Relaxed structures: amorphous Sb20Ge17Te36S27

A learned potential made each cell by melting and quenching, and DFT then relaxed it at 0 K.

A cell of the glass, with its volume free (17 Ge, 27 S, 20 Sb and 36 Te atoms), relaxed in r2SCAN+rVV10:
100
Lattice="14.6323 0 0 0 14.6323 0 0 0 14.6323" pbc="T T T"
Ge 3.43 6.344 0.189
Te 1.086 13.834 0.536
Te 10.96 14.253 0.553
S 1.872 7.832 0.81
Sb 13.736 11.398 0.757
Te 4.856 1.99 1.1
S 7.987 4.262 1.108
Sb 7.652 1.755 1.409
Sb 13.165 0.928 1.757
Te 13.987 5.552 1.779
Te 12.13 9.089 1.769
Ge 9.906 10.371 1.767
Te 6.338 12.963 1.772
Sb 3.276 11.907 1.919
S 3.534 5.28 2.16
S 8.07 9.206 2.303
S 0.846 10.486 2.299
Te 1.366 2.165 2.74
Te 11.169 2.833 2.744
Ge 1.508 4.757 2.934
Te 10.28 6.464 3.003
S 4.349 10.066 3.332
Ge 8.169 4.789 3.354
S 9.748 11.926 3.391
Sb 3.891 1.298 3.645
S 6.521 6.306 3.77
Sb 7.4 11.177 3.807
S 12.895 14.241 3.845
Sb 12.489 5.066 4.188
Sb 10.564 0.561 4.346
Te 7.819 2.522 4.587
Sb 0.038 11.235 4.628
S 2.09 12.685 4.745
S 1.368 5.491 5.056
Ge 3.332 10.831 5.177
S 4.25 3.143 5.291
Ge 10.102 7.779 5.495
Te 12.8 8.079 5.652
Te 1.491 9.152 5.822
Te 7.525 13.928 5.785
Ge 6.304 6.548 5.969
Ge 2.283 3.773 6.185
Te 0.316 2.091 6.351
S 4.175 7.039 6.449
Sb 4.813 13.902 6.641
S 4.794 11.408 6.749
Te 10.284 5.373 6.78
Te 11.294 1.573 6.922
Te 10.752 12.066 6.939
Te 7.399 8.715 6.96
S 6.799 4.731 7.182
Te 14.348 12.588 7.7
Sb 12.777 6.045 7.865
Sb 8.649 1.7 8.01
Sb 8.172 12.037 8.126
S 2.388 0.11 8.245
Ge 2.92 4.622 8.439
Sb 4.806 8.565 8.363
Sb 12.802 10.093 8.677
Ge 5.37 4.891 8.918
S 5.616 13.992 8.978
Sb 0.526 1.626 9.147
Sb 11.786 13.669 9.057
Te 1.772 6.845 9.155
Te 12.428 3.459 9.702
Ge 0.862 11.839 9.948
Ge 3.574 13.926 9.911
Te 8.953 14.162 9.915
S 2.096 3.273 10.042
S 5.589 6.845 10.028
Sb 8.802 7.212 9.967
Te 11.717 7.545 10.056
S 0.246 9.716 10.075
Te 9.106 3.537 10.181
S 3.057 11.749 10.191
Te 6.301 3.127 10.574
Te 8.735 10.098 10.578
Te 11.685 11.453 10.903
Te 5.985 10.054 11.211
S 14.534 13.349 11.366
Ge 1.785 6.544 11.812
S 2.768 8.564 12.002
Ge 13.142 4.089 12.118
Te 3.665 0.53 12.17
Te 6.552 12.595 12.289
Ge 1.189 0.022 12.69
Te 13.987 6.498 12.731
Te 8.92 6.987 12.821
Sb 10.636 1.258 12.905
S 2.896 5.007 13.027
Te 7.772 1.204 13.2
Te 14.259 2.037 13.354
S 0.009 10.225 13.429
Ge 6.909 5.182 13.459
Te 11.083 3.954 13.719
Ge 2.036 9.423 13.92
S 3.648 10.915 14.301
Te 5.733 7.358 14.408
S 9.458 11.218 14.364
Sb 7.022 10.885 14.483

A cell of the glass, with its volume free (17 Ge, 27 S, 20 Sb and 36 Te atoms), relaxed in r2SCAN+rVV10:
100
Lattice="14.6799 0 0 0 14.6799 0 0 0 14.6799" pbc="T T T"
Te 7.221 2.715 0.062
Sb 13.066 2.919 0.118
Ge 10.105 5.807 0.197
Te 12.139 7.434 0.225
Ge 2.419 12.83 0.302
Te 2.562 1.54 0.572
Sb 10.431 13.077 0.895
Te 0.271 4.965 1.098
Te 14.451 0.594 1.173
S 9.393 10.022 1.217
Sb 7.251 5.119 1.622
Sb 14.151 9.876 1.614
Ge 11.063 1.946 2.018
Te 7.78 13.939 1.963
S 9.776 4.881 2.176
S 0.759 11.912 2.261
Te 4.09 13.198 2.724
Sb 1.192 2.717 2.803
Ge 10.65 8.819 2.893
Te 12.072 14.226 2.921
Te 1.066 8.014 3.123
Ge 2.739 10.825 3.065
S 12.426 10.406 3.244
Sb 8.704 1.451 3.492
Sb 6.419 11.717 3.536
Te 6.244 2.806 3.62
Te 3.387 4.47 3.784
S 12.391 6.453 4.313
Te 5.128 8.807 4.259
Te 9.192 10.333 4.798
S 8.124 6.56 4.931
Te 1.914 0.443 5.004
Te 12.942 2.521 5.01
Sb 14.176 5.115 5.355
Sb 0.206 9.315 5.454
S 2.11 11.086 5.499
Ge 3.27 2.699 5.625
Ge 7.427 8.591 5.552
Te 9.049 14.438 5.724
S 9.6 3.611 5.913
Te 5.46 1.551 6.317
Te 5.798 12.394 6.264
Sb 10.903 6.511 6.355
Ge 14.467 0.949 6.48
S 1.287 7.353 6.533
Sb 7.303 4.772 6.617
Sb 4.167 10.122 6.641
Te 13.225 13.339 6.795
Ge 9.411 1.846 7.253
S 2.383 3.872 7.291
Te 11.458 9.244 7.255
S 12.965 5.604 7.504
S 5.104 6.23 7.56
S 7.189 9.168 7.726
S 3.933 0.641 8.218
S 11.343 1.687 8.388
S 8.491 5.88 8.534
Te 9.375 12.678 8.485
Ge 11.522 14.136 8.638
Ge 6.688 7.201 8.719
Ge 0.559 7.528 8.677
Ge 2.706 2.356 8.926
Te 7.452 2.054 8.994
Te 0.25 1.424 9.088
Ge 13.036 8.499 9.162
S 2.202 8.793 9.45
Te 2.647 12.146 9.512
S 0.755 5.488 9.716
S 13.601 10.618 9.842
Sb 13.141 4.526 9.996
Sb 3.588 6.287 10.22
S 6.858 10.96 10.592
Ge 7.533 13.314 10.647
S 12.204 13.891 10.771
Te 3.911 3.395 11.036
Te 11.996 6.933 10.972
Sb 11.163 11.691 11.049
Te 5.956 7.424 11.202
Sb 1.057 10.546 11.233
Te 8.978 1.622 11.295
Sb 2.61 14.31 11.293
Te 14.262 2.668 12.199
S 9.484 9.063 12.324
Sb 8.185 4.086 12.486
Te 1.819 6.911 12.515
Ge 7.935 10.694 12.495
S 9.043 12.678 12.525
Te 0.495 13.161 12.704
Sb 4.506 10.757 12.768
Te 4.76 13.592 13.069
S 10.58 4.39 13.194
Sb 1.982 3.97 13.524
Te 12.493 11.321 13.627
Te 10.672 0.85 14.181
Ge 10.692 9.484 14.199
S 6.533 10.386 14.183
S 8.094 6.595 14.366
Te 4.726 4.987 14.465
Te 3.533 7.515 14.592
S 2.895 10.581 14.637

A cell of the glass, with its volume free (17 Ge, 27 S, 20 Sb and 36 Te atoms), relaxed in r2SCAN+rVV10:
100
Lattice="14.7548 0 0 0 14.7548 0 0 0 14.7548" pbc="T T T"
S 4.85 0.572 0.203
S 2.603 11.937 0.232
Ge 2.302 9.774 0.772
Sb 12.058 3.488 0.873
S 1.739 6.173 0.985
Ge 3.897 6.764 1.192
Te 8.566 5.646 1.252
Ge 9.881 8.089 1.349
Te 12.895 6.059 1.635
S 4.159 8.922 1.719
S 5.686 12.448 1.915
Te 14.299 2.252 2.069
Ge 3.501 12.801 2.105
Te 0.104 9.546 2.196
Ge 9.27 12.142 2.314
Te 7.625 1.171 2.363
S 11.133 14.746 2.383
Te 7.948 9.602 2.704
S 14.604 13.438 2.675
Te 3.068 0.546 2.885
Te 4.555 5.141 3.128
Te 11.552 11.084 3.459
Ge 12.523 13.435 3.544
Sb 10.233 3.587 3.636
Sb 14.385 4.665 3.589
Sb 7.16 6.227 3.592
Ge 0.641 11.613 3.737
Sb 6.244 13.923 3.816
S 2.887 11.559 3.856
Sb 9.653 0.795 4.283
Te 10.806 7.317 4.425
S 8.335 12.748 4.395
S 8.212 4.334 4.894
Ge 8.933 9.01 5.095
Te 0.534 7.49 5.338
Sb 14.328 1.332 5.409
Te 2.223 0.102 5.462
Te 12.357 3.978 5.508
S 4.91 2.954 5.559
S 12.671 14.199 5.642
Ge 7.123 2.298 5.969
Sb 12.576 8.741 6.222
Te 0.045 11.548 6.298
Sb 2.138 9.665 6.51
S 1.195 3.987 6.626
Te 6.977 8.107 6.583
Te 10.054 10.705 6.761
Sb 6.398 11.639 7.262
Ge 4.676 3.79 7.627
Te 6.462 14.43 7.82
S 10.382 1.56 7.872
Te 9.754 5.549 7.863
Sb 0.986 6.203 7.892
Te 3.854 6.251 8.026
S 4.031 11.573 8.043
Te 14.54 0.899 8.207
Te 7.062 3.371 8.47
Te 12.03 7.123 8.51
Sb 3.709 13.98 8.473
Ge 1.338 2.914 8.568
Sb 8.645 9.075 8.746
S 3.485 2.402 9.023
Sb 11.362 3.596 9.032
S 11.639 12.993 9.103
Te 1.801 8.996 9.255
S 7.152 10.874 9.483
Ge 10.676 0.185 9.589
Te 13.876 9.387 9.841
Te 1.045 12.673 9.865
S 0.599 4.241 10.268
Te 6.833 6.657 10.351
S 8.678 14.693 10.548
S 10.939 10.153 10.647
S 12.223 0.924 11.001
S 9.783 3.57 10.974
Ge 11.925 12.134 11.219
Sb 1.431 0.265 11.465
Te 3.954 13.54 11.55
Sb 2.627 5.003 11.705
Te 5.009 8.184 11.763
Te 11.304 6.605 12.149
Te 6.322 2.576 12.176
Sb 14.401 11.536 12.219
Ge 11.118 2.37 12.291
Sb 8.564 6.313 12.701
Ge 10.996 9.118 12.655
Ge 9.251 14.326 12.66
Ge 5.771 0.153 12.944
Te 13.267 3.523 13.1
S 10.812 12.82 13.081
S 2.156 8.96 13.413
Te 2.131 2.909 13.54
Sb 0.879 6.816 13.521
S 7.409 13.462 13.533
Te 8.524 9.034 13.645
Te 14.666 14.155 13.573
Te 5.15 6.152 13.696
S 9.85 1.413 13.858
Te 12.721 9.963 14.31
Sb 4.788 3.005 14.501

A cell of the glass, with its volume free (17 Ge, 27 S, 20 Sb and 36 Te atoms), relaxed in r2SCAN+rVV10:
100
Lattice="14.7418 0 0 0 14.7418 0 0 0 14.7418" pbc="T T T"
Te 5.748 14.379 0.128
Ge 8.77 9.519 0.204
Te 6.084 6.716 0.435
S 1.318 3.448 0.689
Sb 14.368 5.505 0.659
Te 2.911 9.894 0.672
Te 12.399 7.91 0.788
Te 0.043 12.696 0.786
Ge 7.127 12.362 0.889
Ge 9.021 0.844 1.634
Ge 12.069 2.582 1.699
Te 8.981 5.716 1.937
S 13.581 0.916 1.961
Te 6.592 1.639 2.191
S 1.124 6.686 2.201
Te 9.249 13.044 2.217
S 6.177 10.968 2.385
Sb 3.978 11.988 2.429
Te 2.91 0.772 2.488
S 13.01 4.414 2.553
Sb 0.709 2.473 2.805
S 10.365 2.045 3.03
S 14.627 10.027 3.089
Sb 11.18 7.202 3.167
Te 9.881 9.715 3.462
Ge 14.306 7.772 3.58
Ge 8.042 5.425 4.333
S 12.669 12.494 4.33
Te 6.239 7.424 4.509
Te 3.411 10.343 4.661
Te 7.169 3.079 4.766
S 5.249 13.955 4.902
Ge 3.402 0.533 5.007
Ge 4.076 4.366 5.115
Sb 1.279 4.816 5.164
Sb 14.331 10.939 5.33
Te 9.543 14.459 5.529
S 7.088 11.36 5.597
Te 13.138 1.66 5.699
Te 1.413 7.565 5.799
Sb 8.463 9.166 5.791
Ge 12.106 13.997 5.888
Te 9.739 6.206 6.201
S 12.637 9.241 6.247
S 3.558 2.334 6.27
Te 1.827 13.797 6.437
Sb 4.331 12.286 6.525
Ge 8.443 12.57 6.883
Ge 5.761 6.873 7.025
Ge 13.949 7.719 7.231
S 4.397 5.191 7.32
Te 12.91 5.304 7.313
S 10.079 11.161 7.485
S 4.947 8.876 7.664
Sb 7.007 1.428 7.798
Te 0.675 4.274 7.878
Sb 14.309 1.154 8.203
Te 9.652 2.4 8.156
Te 12.874 13.343 8.245
Te 7.945 6.452 8.446
Te 7.147 13.512 8.959
S 10.919 8.313 9.298
S 14.538 8.26 9.304
Te 2.329 11.378 9.441
Sb 9.101 9.937 9.463
Ge 10.484 0.336 9.697
Sb 12.772 9.925 9.723
S 6.156 2.607 9.796
Ge 4.634 8.416 9.83
Te 2.848 1.025 10.069
Sb 10.903 4.477 10.158
S 2.746 7.314 10.196
Te 12.539 2.04 10.517
S 6.21 7.146 10.694
Te 4.606 10.773 10.935
S 10.319 11.546 10.936
Ge 1.932 13.518 10.924
Sb 4.007 5.394 11.158
Sb 5.895 0.89 11.536
Te 14.16 13.26 11.495
Te 1.277 4.5 11.808
Te 8.814 4.283 11.987
Te 12.676 5.826 12.041
Te 8.778 0.335 12.09
S 13.007 9.541 12.182
Te 9.083 8.258 12.464
Ge 10.913 10.149 12.606
Sb 2.261 2.06 12.751
S 2.934 13.143 12.89
Te 4.945 2.846 13.34
Sb 1.209 11.378 13.377
Sb 10.456 6.002 13.651
Sb 5.119 8.992 13.739
Te 3.593 6.382 13.846
S 7.215 11.008 13.808
Sb 13.933 0.193 14.007
S 11.638 14.048 14.051
Ge 10.189 1.036 14.163
S 11.524 2.894 14.295
S 10.622 10.976 14.592

A cell of the glass, with its volume free (17 Ge, 27 S, 20 Sb and 36 Te atoms), relaxed in r2SCAN+rVV10:
100
Lattice="14.671 0 0 0 14.671 0 0 0 14.671" pbc="T T T"
S 4.512 0.585 0.143
Te 13.466 2.243 0.051
Ge 8.665 10.421 0.245
Te 3.741 10.906 0.484
Ge 4.982 2.666 0.991
Te 9.05 2.621 1.124
Sb 14.127 11.861 1.217
Te 12.153 9.175 1.346
Sb 9.654 14.495 1.286
Te 14.187 6.91 1.503
S 10.379 11.103 1.466
Te 2.572 3.495 1.603
Sb 2.052 8.234 1.872
Te 6.523 10.332 1.885
S 1.166 13.638 1.881
Ge 2.616 12.072 2.587
Te 6.873 2.588 2.832
Sb 6.71 12.958 2.954
Te 11.923 14.35 2.995
Te 9.822 6.928 3.317
Te 5.765 7.028 3.318
Te 0.657 10.448 3.443
Te 13.635 3.764 3.456
Sb 4.191 4.828 4.225
Sb 8.914 9.93 4.302
Te 4.221 12.877 4.399
Te 2.093 6.686 4.452
Ge 12.463 1.686 4.646
Sb 9.288 0.491 4.891
S 13.444 7.808 4.909
S 11.186 10.773 4.872
S 8.02 12.293 4.903
S 10.451 2.665 5.038
Sb 7.757 6.148 5.104
Sb 11.69 6.073 5.306
Te 2.047 1.981 5.361
S 14.096 13.13 5.383
Sb 0.505 4.32 5.77
Ge 12.175 9.235 6.109
Te 6.972 1.193 6.51
Te 5.341 9.47 6.486
S 1.911 10.619 6.546
Ge 13.413 0.398 6.71
S 4.681 4.882 6.71
Sb 8.013 8.56 6.781
Ge 14.652 11.743 6.962
Te 10.824 14.018 7.005
S 10.857 7.714 7.06
Sb 3.822 2.683 7.493
Te 12.856 3.657 7.505
S 13.198 10.249 7.793
Te 9.334 4.75 8.01
Ge 8.115 2.461 8.421
S 0.273 7.013 8.56
Sb 2.68 7.692 8.562
Ge 2.4 11.295 8.632
Te 7.884 12.348 8.733
S 2.1 4.026 8.788
S 4.278 12.421 8.877
S 0.666 12.687 8.913
Sb 5.802 10.458 9.129
Sb 7.038 6.053 9.245
Ge 0.009 3.309 9.254
Te 10.073 0.95 9.409
Te 6.169 3.405 9.923
S 14.449 1.26 10.044
S 2.48 9.616 10.09
S 11.983 7.387 10.265
Te 11.694 12.752 10.324
Sb 2.167 0.588 10.398
Ge 14.102 6.66 10.565
Te 3.957 6.275 10.74
S 9.502 9.551 10.684
Ge 9.337 11.791 10.822
Te 5.653 0.221 10.947
S 14.049 4.47 11.105
Sb 10.63 4.835 11.161
Ge 11.411 9.028 11.727
Te 8.292 6.252 11.764
Te 13.089 10.995 11.962
Te 9.722 2.277 12.225
Te 2.518 2.795 12.229
S 0.355 7.664 12.313
S 6.179 11.034 12.261
Te 1.435 13.535 12.465
Sb 12.169 0.799 12.658
Te 4.274 8.144 12.756
Ge 4.868 1.732 12.857
Ge 8.117 11.895 13
Ge 5.229 13.056 13.075
S 5.924 3.486 13.761
Sb 0.498 5.675 13.809
Te 11.573 5.489 13.921
Ge 10.959 8.001 13.952
S 7.339 13.695 14.037
S 10.956 13.79 13.989
Te 1.118 10.311 14.164
Sb 1.467 1.109 14.431
Te 3.323 6.182 14.561
S 8.799 8.215 14.57

A cell of the glass, with its volume free (17 Ge, 27 S, 20 Sb and 36 Te atoms), relaxed in r2SCAN+rVV10:
100
Lattice="14.6279 0 0 0 14.6279 0 0 0 14.6279" pbc="T T T"
S 14.07 7.951 0.321
Te 7.415 12.807 0.287
Te 4.106 3.309 0.608
Te 7.126 10.093 0.703
S 11.933 13.331 0.665
Ge 3.57 13.999 1.059
Te 8.093 4.415 1.296
Te 10.205 7.559 1.305
S 1.555 0.208 1.544
Te 3.274 11.376 1.463
Ge 5.606 5.551 1.668
S 2.722 7.556 1.801
Sb 9.789 10.333 1.835
S 9.552 1.386 2.117
Te 0.232 4.355 2.105
Ge 11.254 14.536 2.411
S 4.871 0.342 2.571
Te 13.011 10.375 2.604
Sb 11.118 3.222 2.658
S 12.84 1.412 2.888
Sb 0.931 12.845 2.903
Sb 12.64 7.615 2.999
Sb 7.003 13.722 2.979
Ge 1.623 6.202 3.217
S 6.079 11.523 3.597
Te 7.034 7.566 4.008
Te 10.206 12.986 4.175
Ge 8.962 9.326 4.285
Ge 1.643 9.581 4.352
Te 6.646 3.385 4.533
S 3.236 5.287 4.493
S 0.44 7.527 4.612
S 2.691 12.883 4.68
S 10.649 3.423 5.108
Te 13.728 13.913 5.292
Sb 8.889 1.648 5.447
Te 11.083 8.198 5.437
Sb 12.382 11.227 5.4
S 14.281 4.626 5.692
Te 3.719 8.428 5.738
Te 2.595 1.857 5.764
Ge 6.418 11.618 5.794
Sb 7.913 5.667 5.971
S 8.494 10.692 6.128
Ge 1.162 12.734 6.317
Sb 2.005 4.53 6.528
Te 6.264 14.164 6.478
Te 0.401 10.283 6.717
Sb 13.063 2.989 7.07
Te 4.434 10.61 7.199
Sb 5.738 2.866 7.26
Te 5.56 5.701 7.655
Sb 13.374 7.167 7.739
Te 8.504 2.85 8.029
Ge 2.193 1.052 8.203
Te 10.187 14.177 8.233
S 1.953 13.445 8.278
S 9.098 7.245 8.409
Te 11.309 11.618 8.414
Te 11.812 4.909 8.645
Sb 7.537 9.167 8.712
Te 7.545 13.667 8.945
Te 1.229 7.259 9.125
Te 0.248 2.366 9.365
S 12.305 8.573 9.444
S 3.868 1.564 9.586
Sb 8.004 5.683 10.059
S 0.557 10.923 10.239
Te 4.509 12.261 10.327
Sb 8.934 11.193 10.396
Te 10.889 2.751 11.022
Te 6.393 7.93 11.047
Sb 14.305 8.733 10.963
Ge 2.417 2.544 11.197
Te 3.256 5.18 11.251
Te 12.116 13.261 11.427
S 1.234 14.052 11.694
Ge 14.438 12.321 11.808
S 13.814 5.457 11.891
S 9.569 5.975 11.958
Te 6.331 11.143 12.082
S 6.599 3.26 12.349
Ge 3.055 12.961 12.356
Te 10.329 9.918 12.481
Ge 12.591 3.763 12.729
Te 2.713 8.671 12.741
Ge 4.97 4.605 13.113
Te 9.768 1.414 13.211
Sb 8.482 7.856 13.151
Sb 12.349 6.957 13.338
Ge 12.103 0.186 13.564
S 4.217 14.448 13.593
Te 14.149 1.941 13.676
Ge 2.188 11.037 13.722
S 14.616 11.402 13.857
S 5.598 6.507 14.11
Sb 1.496 4.466 14.199
S 11.634 4.862 14.438
Ge 1.505 7.138 14.537
Sb 6.959 2.229 14.558
